Relaxed structures from a DFT study of Si2H6 adsorbed on bare C54-TiSi2(001)

They can include metastable forms and reference structures, such as a clean host or a free molecule. Learned potentials proposed many of the starting structures, and made any amorphous part.

A slab (6 H, 66 Si and 32 Ti atoms), relaxed in vdW-DF2 with the first 48 atoms held:
104
Lattice="12.8861 0 0 -1.8106 12.8293 0 0 0 27.729" pbc="T T F"
Si 5.096 0.261 5.135
Ti 2.303 0.802 5.135
Si 12.396 1.342 5.135
Si 9.702 1.865 5.135
Ti 6.909 2.405 5.135
Si 4.116 2.946 5.135
Si 1.421 3.468 5.135
Ti 11.515 4.009 5.135
Si 8.722 4.55 5.135
Si 6.028 5.072 5.135
Ti 3.235 5.613 5.135
Si 0.442 6.154 5.135
Si 10.634 6.676 5.135
Ti 7.841 7.217 5.135
Si 5.048 7.757 5.135
Si 2.354 8.28 5.135
Ti -0.44 8.82 5.135
Si 9.654 9.361 5.135
Si 6.959 9.883 5.135
Ti 4.166 10.424 5.135
Si 1.373 10.964 5.135
Si -1.321 11.486 5.135
Ti 8.773 12.027 5.135
Si 5.979 12.568 5.135
Ti 0 0 7.319
Si 10.093 0.541 7.319
Si 7.399 1.063 7.319
Ti 4.606 1.604 7.319
Si 1.813 2.144 7.319
Si 12.005 2.666 7.319
Ti 9.212 3.207 7.319
Si 6.419 3.749 7.319
Si 3.725 4.27 7.319
Ti 0.931 4.811 7.319
Si 11.025 5.352 7.319
Si 8.331 5.873 7.319
Ti 5.538 6.415 7.319
Si 2.745 6.956 7.319
Si 0.05 7.478 7.319
Ti 10.144 8.019 7.319
Si 7.35 8.559 7.319
Si 4.656 9.081 7.319
Ti 1.864 9.622 7.319
Si -0.929 10.163 7.319
Si 9.262 10.685 7.319
Ti 6.469 11.226 7.319
Si 3.677 11.766 7.319
Si 0.982 12.288 7.319
Si 1.003 8.507 9.45
Si 5.559 10.186 9.449
Si 3.671 0.588 9.501
Si 0.955 1.019 9.518
Si 8.291 2.177 9.51
Si 5.541 2.658 9.484
Ti 2.805 3.2 9.541
Si -0.011 3.793 9.511
Si 10.209 4.253 9.485
Ti 7.382 4.827 9.506
Si 1.911 5.788 9.486
Si 9.329 6.931 9.475
Si 6.363 7.513 9.453
Si 10.942 9.118 9.473
Si 2.662 10.695 9.544
Ti 0.002 11.213 9.526
Si 10.068 11.786 9.486
Si 7.418 12.243 9.505
Ti 6.406 0.023 9.619
Ti 11.054 1.612 9.557
Si 4.66 5.355 9.594
Ti -0.884 6.426 9.592
Ti 3.683 8.02 9.59
Ti 8.268 9.615 9.606
Si 7.772 7.087 11.366
Si -0.393 8.959 11.38
Si 4.657 11.023 11.544
Ti 9.025 0.863 11.642
Ti 0.282 2.321 11.6
Si 7.855 3.394 11.615
Ti 9.796 5.608 11.606
Ti 1.504 7.178 11.6
Ti 5.843 8.793 11.624
Ti 10.459 10.433 11.599
Ti 2.275 12.144 11.642
Si 11.736 0.084 11.7
Si 10.373 3.143 11.709
Ti 5.081 3.845 11.697
Si -0.097 4.944 11.727
Si 7.246 11.084 11.733
Si -0.491 12.66 11.674
Si 2.528 4.855 11.757
Si 4.491 6.498 11.781
Si 2.62 9.559 11.8
Si 6.427 1.32 12.004
Si 2.735 2.514 12.131
Si 8.361 9.132 12.53
Si 11.848 6.945 12.558
H 4.07 0.306 13.309
Si 4.581 1.889 13.476
H 5.142 3.509 13.557
H 9.203 0.8 13.681
Si 7.7 0.834 14.044
H 5.611 12.408 14.784
H 4.604 1.775 14.953
H 7.613 1.991 14.968

A slab (6 H, 66 Si and 32 Ti atoms), relaxed in optB88-vdW with the first 48 atoms held:
104
Lattice="12.6778 0 0 -1.7814 12.6219 0 0 0 27.2808" pbc="T T F"
Si 5.014 0.257 5.052
Ti 2.265 0.789 5.052
Si 12.195 1.321 5.052
Si 9.545 1.835 5.052
Ti 6.797 2.366 5.052
Si 4.05 2.899 5.052
Si 1.398 3.412 5.052
Ti 11.329 3.945 5.052
Si 8.581 4.476 5.052
Si 5.93 4.99 5.052
Ti 3.183 5.522 5.052
Si 0.434 6.054 5.052
Si 10.462 6.568 5.052
Ti 7.714 7.1 5.052
Si 4.966 7.632 5.052
Si 2.316 8.146 5.052
Ti -0.433 8.677 5.052
Si 9.498 9.21 5.052
Si 6.847 9.723 5.052
Ti 4.099 10.256 5.052
Si 1.351 10.787 5.052
Si -1.299 11.3 5.052
Ti 8.631 11.833 5.052
Si 5.883 12.365 5.052
Ti 0 0 7.201
Si 9.93 0.532 7.201
Si 7.279 1.046 7.201
Ti 4.532 1.578 7.201
Si 1.783 2.11 7.201
Si 11.811 2.623 7.201
Ti 9.063 3.156 7.201
Si 6.315 3.688 7.201
Si 3.665 4.201 7.201
Ti 0.916 4.733 7.201
Si 10.847 5.265 7.201
Si 8.196 5.779 7.201
Ti 5.448 6.311 7.201
Si 2.701 6.843 7.201
Si 0.049 7.357 7.201
Ti 9.98 7.889 7.201
Si 7.231 8.421 7.201
Si 4.581 8.934 7.201
Ti 1.834 9.466 7.201
Si -0.914 9.999 7.201
Si 9.113 10.512 7.201
Ti 6.364 11.045 7.201
Si 3.617 11.576 7.201
Si 0.966 12.089 7.201
Si 9.967 4.253 9.348
Ti 11.782 6.311 9.326
Si 6.378 7.369 9.344
Si 0.921 8.388 9.344
Ti 8.189 9.454 9.32
Si 9.995 11.524 9.341
Si 0.902 1.038 9.354
Ti 10.87 1.581 9.432
Si 8.152 2.135 9.378
Si 5.457 2.618 9.385
Ti 2.725 3.167 9.359
Si -0.039 3.746 9.361
Ti 7.257 4.752 9.371
Si 4.524 5.238 9.36
Si 1.865 5.729 9.364
Si 9.03 6.889 9.373
Ti 3.646 7.875 9.435
Si 10.932 8.878 9.375
Si 5.43 10.019 9.352
Si 2.753 10.531 9.364
Ti 0.03 11.036 9.413
Si 7.311 12.023 9.375
Ti 6.346 0.021 9.465
Si 3.615 0.6 9.461
Ti 0.229 2.358 11.449
Ti 8.78 0.752 11.486
Si 10.272 3.147 11.511
Si 7.763 3.365 11.511
Ti 5.025 3.894 11.547
Si 2.098 4.438 11.534
Ti 9.447 5.598 11.49
Si 6.755 6.203 11.479
Si 4.21 6.376 11.505
Ti 1.441 7.055 11.469
Ti 5.839 8.667 11.47
Si 3.062 9.364 11.505
Si 0.523 9.507 11.486
Ti 10.51 10.181 11.479
Si 5.188 11.212 11.493
Ti 2.203 11.806 11.546
Si -0.501 12.533 11.518
Si 9.65 12.618 11.485
Si 2.795 2.002 11.617
Si -0.494 5.086 11.561
Si 11.393 7.474 11.591
Si 8.578 8.283 11.58
Si 7.766 10.629 11.586
Si 6.249 1.367 11.696
H 4.122 0.025 13.223
Si 4.471 1.713 13.22
H 4.875 3.381 13.338
H 9.01 0.607 13.464
Si 7.481 0.823 13.762
H 7.469 2.044 14.622
H 5.305 12.269 14.591
H 4.38 1.667 14.705

A slab (6 H, 66 Si and 32 Ti atoms), relaxed in RPBE with the first 48 atoms held:
104
Lattice="12.7079 0 0 -1.7856 12.6519 0 0 0 27.3456" pbc="T T F"
Si 5.026 0.257 5.064
Ti 2.271 0.791 5.064
Si 12.225 1.324 5.064
Si 9.568 1.839 5.064
Ti 6.813 2.372 5.064
Si 4.059 2.906 5.064
Si 1.402 3.42 5.064
Ti 11.355 3.954 5.064
Si 8.602 4.487 5.064
Si 5.944 5.002 5.064
Ti 3.19 5.535 5.064
Si 0.435 6.069 5.064
Si 10.486 6.583 5.064
Ti 7.733 7.117 5.064
Si 4.978 7.65 5.064
Si 2.321 8.165 5.064
Ti -0.433 8.698 5.064
Si 9.52 9.232 5.064
Si 6.863 9.746 5.064
Ti 4.109 10.28 5.064
Si 1.354 10.813 5.064
Si -1.302 11.327 5.064
Ti 8.651 11.861 5.064
Si 5.896 12.395 5.064
Ti 0 0 7.218
Si 9.954 0.534 7.218
Si 7.296 1.048 7.218
Ti 4.542 1.582 7.218
Si 1.788 2.115 7.218
Si 11.839 2.629 7.218
Ti 9.085 3.163 7.218
Si 6.33 3.697 7.218
Si 3.673 4.211 7.218
Ti 0.919 4.744 7.218
Si 10.872 5.278 7.218
Si 8.216 5.792 7.218
Ti 5.461 6.326 7.218
Si 2.707 6.86 7.218
Si 0.05 7.374 7.218
Ti 10.003 7.908 7.218
Si 7.249 8.441 7.218
Si 4.592 8.955 7.218
Ti 1.838 9.489 7.218
Si -0.917 10.023 7.218
Si 9.134 10.537 7.218
Ti 6.38 11.071 7.218
Si 3.626 11.604 7.218
Si 0.968 12.118 7.218
Ti 8.209 9.473 9.346
Si 0.912 1.045 9.38
Si 8.159 2.14 9.41
Si 5.479 2.624 9.42
Ti 2.73 3.172 9.383
Si -0.042 3.749 9.393
Si 9.994 4.266 9.371
Ti 7.275 4.76 9.392
Si 4.533 5.249 9.386
Si 1.873 5.75 9.394
Ti 11.812 6.328 9.355
Si 9.046 6.896 9.399
Si 6.401 7.384 9.374
Ti 3.656 7.895 9.449
Si 0.919 8.406 9.372
Si 10.967 8.906 9.399
Si 5.44 10.036 9.385
Si 2.767 10.557 9.392
Ti 0.031 11.061 9.436
Si 10.015 11.551 9.363
Si 7.333 12.055 9.41
Ti 6.361 0.018 9.486
Si 3.612 0.587 9.477
Ti 10.895 1.585 9.452
Si 11.429 0.001 11.504
Ti 8.784 0.757 11.543
Ti 0.253 2.363 11.502
Si 10.312 3.147 11.524
Ti 9.477 5.604 11.545
Si 6.76 6.185 11.509
Si 4.192 6.406 11.524
Ti 1.425 7.07 11.525
Ti 5.883 8.688 11.525
Si 3.11 9.384 11.526
Si 0.544 9.546 11.512
Ti 10.535 10.216 11.527
Si 5.229 11.255 11.534
Si -0.523 12.542 11.541
Si 2.833 1.936 11.608
Si 7.78 3.394 11.554
Ti 5.019 3.904 11.605
Si 2.104 4.441 11.551
Si -0.496 5.083 11.578
Si 11.381 7.551 11.585
Si 8.637 8.259 11.577
Si 7.801 10.66 11.605
Ti 2.226 11.849 11.604
Si 6.248 1.385 11.707
Si 4.481 1.687 13.27
H 2.341 12.644 13.309
H 4.867 3.362 13.398
H 9.016 0.596 13.531
Si 7.467 0.817 13.806
H 7.46 2.036 14.684
H 5.289 12.294 14.651
H 4.338 1.661 14.76

A slab (64 Si and 32 Ti atoms), relaxed in vdW-DF2 with the first 48 atoms held:
96
Lattice="12.8861 0 0 -1.8106 12.8293 0 0 0 27.729" pbc="T T F"
Si 5.096 0.261 5.135
Ti 2.303 0.802 5.135
Si 12.396 1.342 5.135
Si 9.702 1.865 5.135
Ti 6.909 2.405 5.135
Si 4.116 2.946 5.135
Si 1.421 3.468 5.135
Ti 11.515 4.009 5.135
Si 8.722 4.55 5.135
Si 6.028 5.072 5.135
Ti 3.235 5.613 5.135
Si 0.442 6.154 5.135
Si 10.634 6.676 5.135
Ti 7.841 7.217 5.135
Si 5.048 7.757 5.135
Si 2.354 8.28 5.135
Ti -0.44 8.82 5.135
Si 9.654 9.361 5.135
Si 6.959 9.883 5.135
Ti 4.166 10.424 5.135
Si 1.373 10.964 5.135
Si -1.321 11.486 5.135
Ti 8.773 12.027 5.135
Si 5.979 12.568 5.135
Ti 0 0 7.319
Si 10.093 0.541 7.319
Si 7.399 1.063 7.319
Ti 4.606 1.604 7.319
Si 1.813 2.144 7.319
Si 12.005 2.666 7.319
Ti 9.212 3.207 7.319
Si 6.419 3.749 7.319
Si 3.725 4.27 7.319
Ti 0.931 4.811 7.319
Si 11.025 5.352 7.319
Si 8.331 5.873 7.319
Ti 5.538 6.415 7.319
Si 2.745 6.956 7.319
Si 0.05 7.478 7.319
Ti 10.144 8.019 7.319
Si 7.35 8.559 7.319
Si 4.656 9.081 7.319
Ti 1.864 9.622 7.319
Si -0.929 10.163 7.319
Si 9.262 10.685 7.319
Ti 6.469 11.226 7.319
Si 3.677 11.766 7.319
Si 0.982 12.288 7.319
Si 11.104 9.085 9.413
Si 3.808 0.526 9.497
Si 0.86 1.093 9.482
Si 8.36 2.105 9.476
Si 5.388 2.725 9.474
Si -0.067 3.824 9.479
Ti 7.367 4.811 9.505
Si 4.486 5.388 9.457
Ti 11.966 6.428 9.501
Si 9.183 6.974 9.527
Si 6.471 7.436 9.549
Ti 3.725 7.977 9.513
Si 0.914 8.62 9.527
Ti 8.332 9.612 9.503
Si 5.573 10.174 9.53
Si 2.903 10.571 9.51
Ti 0.06 11.246 9.517
Si 7.423 12.26 9.47
Ti 6.464 0.005 9.6
Ti 11.059 1.592 9.581
Ti 2.706 3.185 9.605
Si 10.08 4.253 9.58
Si 1.912 5.86 9.595
Si 10.221 11.773 9.571
Si 2.327 0.735 11.395
Si 6.864 2.482 11.362
Ti 8.879 0.784 11.631
Ti 0.344 2.453 11.609
Ti 4.919 4.141 11.569
Ti 1.125 7.252 11.643
Ti 10.88 10.291 11.576
Si 8.053 11.189 11.583
Ti 2.492 11.928 11.595
Si 10.305 3.1 11.747
Si -0.646 4.879 11.67
Ti 9.437 5.625 11.686
Si 6.585 6.117 11.659
Si 9.152 8.326 11.707
Ti 6.283 8.862 11.658
Si 3.096 9.285 11.67
Si 0.695 9.917 11.706
Si 11.91 0.003 11.79
Si 5.485 11.331 11.77
Si 1.905 4.773 11.899
Si 11.485 7.136 12.142
Si 6.34 0.461 12.604
Si 2.874 2.797 12.605
Si 7.769 7.273 13.319

A slab (64 Si and 32 Ti atoms), relaxed in RPBE with the first 48 atoms held:
96
Lattice="12.7079 0 0 -1.7856 12.6519 0 0 0 27.3456" pbc="T T F"
Si 5.026 0.257 5.064
Ti 2.271 0.791 5.064
Si 12.225 1.324 5.064
Si 9.568 1.839 5.064
Ti 6.813 2.372 5.064
Si 4.059 2.906 5.064
Si 1.402 3.42 5.064
Ti 11.355 3.954 5.064
Si 8.602 4.487 5.064
Si 5.944 5.002 5.064
Ti 3.19 5.535 5.064
Si 0.435 6.069 5.064
Si 10.486 6.583 5.064
Ti 7.733 7.117 5.064
Si 4.978 7.65 5.064
Si 2.321 8.165 5.064
Ti -0.433 8.698 5.064
Si 9.52 9.232 5.064
Si 6.863 9.746 5.064
Ti 4.109 10.28 5.064
Si 1.354 10.813 5.064
Si -1.302 11.327 5.064
Ti 8.651 11.861 5.064
Si 5.896 12.395 5.064
Ti 0 0 7.218
Si 9.954 0.534 7.218
Si 7.296 1.048 7.218
Ti 4.542 1.582 7.218
Si 1.788 2.115 7.218
Si 11.839 2.629 7.218
Ti 9.085 3.163 7.218
Si 6.33 3.697 7.218
Si 3.673 4.211 7.218
Ti 0.919 4.744 7.218
Si 10.872 5.278 7.218
Si 8.216 5.792 7.218
Ti 5.461 6.326 7.218
Si 2.707 6.86 7.218
Si 0.05 7.374 7.218
Ti 10.003 7.908 7.218
Si 7.249 8.441 7.218
Si 4.592 8.955 7.218
Ti 1.838 9.489 7.218
Si -0.917 10.023 7.218
Si 9.134 10.537 7.218
Ti 6.38 11.071 7.218
Si 3.626 11.604 7.218
Si 0.968 12.118 7.218
Si 3.623 0.502 9.38
Si 0.955 0.997 9.412
Ti 10.897 1.581 9.362
Si 8.13 2.165 9.411
Si 5.461 2.662 9.38
Si 0.002 3.664 9.381
Si 10.041 4.159 9.412
Ti 7.274 4.743 9.362
Si 4.505 5.33 9.411
Si 1.836 5.824 9.381
Si 9.087 6.827 9.381
Si 6.418 7.322 9.411
Ti 3.649 7.908 9.362
Si 0.883 8.494 9.412
Si 10.921 8.987 9.381
Si 5.462 9.991 9.38
Si 2.793 10.486 9.411
Ti 0.025 11.072 9.362
Si 9.968 11.655 9.412
Si 7.299 12.151 9.38
Ti 6.354 0 9.46
Ti 2.731 3.163 9.46
Ti -0.892 6.326 9.461
Ti 8.192 9.489 9.461
Ti 8.551 0.833 11.531
Si 5.822 1.534 11.533
Si 3.262 1.629 11.532
Ti 0.535 2.329 11.532
Ti 4.925 3.997 11.53
Si 2.198 4.696 11.534
Si -0.363 4.792 11.533
Ti 9.622 5.492 11.532
Ti 1.3 7.16 11.531
Si 11.284 7.859 11.533
Si 8.724 7.956 11.534
Ti 5.998 8.655 11.53
Ti 10.388 10.323 11.532
Si 7.661 11.022 11.532
Si 5.101 11.12 11.533
Ti 2.373 11.818 11.53
Si 11.341 0.372 11.603
Si 10.455 2.788 11.605
Si 7.719 3.535 11.603
Si 6.831 5.951 11.605
Si 4.09 6.702 11.606
Si 3.206 9.115 11.605
Si 0.468 9.863 11.604
Si -0.418 12.28 11.602
